Relaxed surfaces of LaLu3Pd2 (P4/mmm)

Miller indices refer to the conventional cell with roughly a = 3.5 Å, c = 11.9 Å. A slab's termination, or an adsorbate's site, needn't be the most stable one. Unless it was free, the lattice is the bulk crystal's, which may come from another functional.

A (001) slab (1 La, 3 Lu and 2 Pd atoms), relaxed in r2SCAN with the first 3 atoms held:
6
Lattice="3.4545 0 0 0 3.4545 0 0 0 25.1447" pbc="T T F"
Lu 1.727 1.727 11.146
Pd 0 0 12.869
Lu 1.727 1.727 14.473
Lu 1.727 1.727 7.827
Pd 0 0 9.31
La 0 0 17.216

A (103) slab (5 La, 15 Lu and 10 Pd atoms), relaxed in r2SCAN:
30
Lattice="3.4545 0 0 0 16.1272 0 0 0 27.2458" pbc="T T F"
Lu 1.727 1.178 7.782
La 0 4.572 8.19
Lu 1.727 12.819 8.497
Pd 0 15.196 8.53
Lu 1.727 8.311 8.791
Pd 0 10.564 9.024
La 0 2.614 10.675
Lu 1.727 15.409 10.68
Pd 0 13.066 10.931
Pd 0 8.212 11.114
Lu 1.727 5.853 11.211
Lu 1.727 10.661 11.235
Lu 1.727 13.167 13.33
Pd 0 5.908 13.547
La 0 0.294 13.623
Lu 1.727 8.357 13.623
Pd 0 10.807 13.698
Lu 1.727 3.548 13.916
Lu 1.727 6.054 16.011
Lu 1.727 10.862 16.035
Pd 0 8.503 16.132
Pd 0 3.649 16.315
Lu 1.727 1.306 16.566
La 0 14.101 16.57
Pd 0 6.151 18.222
Lu 1.727 8.404 18.455
Pd 0 1.519 18.716
Lu 1.727 3.896 18.749
La 0 12.143 19.056
Lu 1.727 15.537 19.464

A (1 0 11) slab (10 La, 30 Lu and 20 Pd atoms), relaxed in r2SCAN with the first 36 atoms held:
60
Lattice="3.4545 0 0 0 39.9585 0 0 0 29.4446" pbc="T T F"
Lu 1.727 9.778 12.01
Pd 0 33.391 12.016
Pd 0 4.354 12.087
La 0 18.872 12.052
Lu 1.727 27.967 12.093
Lu 1.727 38.852 12.052
Lu 1.727 6.492 13.078
La 0 15.587 13.12
Pd 0 30.106 13.085
Lu 1.727 35.566 13.12
Pd 0 1.068 13.155
Lu 1.727 24.682 13.161
Lu 1.727 3.207 14.147
La 0 12.302 14.188
Lu 1.727 21.397 14.23
Pd 0 26.821 14.153
Lu 1.727 32.281 14.188
Pd 0 37.742 14.224
Pd 0 23.536 15.221
Lu 1.727 39.88 15.215
La 0 9.017 15.256
Lu 1.727 18.112 15.298
Lu 1.727 28.996 15.256
Pd 0 34.456 15.292
La 0 5.732 16.325
Pd 0 20.25 16.289
Lu 1.727 25.711 16.325
Lu 1.727 36.595 16.283
Lu 1.727 14.827 16.366
Pd 0 31.171 16.36
La 0 2.446 17.393
Lu 1.727 11.541 17.434
Pd 0 16.965 17.358
Lu 1.727 22.426 17.393
Pd 0 27.886 17.428
Lu 1.727 33.31 17.352
Lu 1.727 1.425 7.891
Lu 1.727 37.935 8.852
Pd 0 3.266 9.143
Pd 0 0.062 9.711
Lu 1.727 5.467 9.919
Lu 1.727 34.585 9.997
Pd 0 36.719 10.791
Lu 1.727 2.154 11.072
Lu 1.727 31.279 11.084
Pd 0 7.566 11.226
La 0 22.129 11.161
Pd 0 13.755 18.219
La 0 39.117 18.29
Lu 1.727 19.163 18.371
Lu 1.727 30.039 18.382
Pd 0 24.587 18.649
Lu 1.727 26.72 19.449
Lu 1.727 15.849 19.528
La 0 35.641 19.534
Pd 0 21.263 19.724
Pd 0 18.054 20.299
La 0 32.641 20.393
Lu 1.727 23.355 20.584
Lu 1.727 19.903 21.544

A (110) slab (5 La, 15 Lu and 10 Pd atoms), relaxed in r2SCAN:
30
Lattice="4.8855 0 0 0 12.3565 0 0 0 25.4109" pbc="T T F"
Lu 0 0 7.868
Lu 0 3.314 7.858
La 2.443 6.178 7.912
Lu 0 9.043 7.858
Pd 2.443 1.712 8.063
Pd 2.443 10.644 8.063
La 0 6.178 10.037
Pd 0 1.73 10.212
Pd 0 10.626 10.212
Lu 2.443 0 10.302
Lu 2.443 3.372 10.273
Lu 2.443 8.984 10.273
Lu 0 0 12.705
Pd 2.443 1.764 12.705
Lu 0 3.323 12.705
La 2.443 6.178 12.705
Lu 0 9.034 12.705
Pd 2.443 10.592 12.705
Lu 2.443 0 15.109
Lu 2.443 3.372 15.138
Lu 2.443 8.984 15.138
Pd 0 1.73 15.199
Pd 0 10.626 15.199
La 0 6.178 15.374
Pd 2.443 1.712 17.348
Pd 2.443 10.644 17.348
Lu 0 0 17.543
La 2.443 6.178 17.499
Lu 0 3.314 17.553
Lu 0 9.043 17.553
